Relaxed crystal structures

OsSi (P213), relaxed in PBE:
{"group": "P2_13", "cell": {"a": 4.789}, "sites": [["Os", "4a", 0.1268, 0.1268, 0.1268], ["Si", "4a", 0.4144, 0.4144, 0.4144]]}

IrBe (P213), relaxed in PBE:
{"group": "P2_13", "cell": {"a": 4.509}, "sites": [["Ir", "4a", 0.1116, 0.1116, 0.1116], ["Be", "4a", 0.4023, 0.4023, 0.4023]]}

FeSi (P213), relaxed in PBE:
{"group": "P2_13", "cell": {"a": 4.448}, "sites": [["Fe", "4a", 0.114, 0.114, 0.114], ["Si", "4a", 0.4093, 0.4093, 0.4093]]}

ReP (P213), relaxed in PBE:
{"group": "P2_13", "cell": {"a": 4.861}, "sites": [["Re", "4a", 0.1473, 0.1473, 0.1473], ["P", "4a", 0.4268, 0.4268, 0.4268]]}

MnP (P213), relaxed in PBE:
{"group": "P2_13", "cell": {"a": 4.493}, "sites": [["Mn", "4a", 0.1357, 0.1357, 0.1357], ["P", "4a", 0.4208, 0.4208, 0.4208]]}
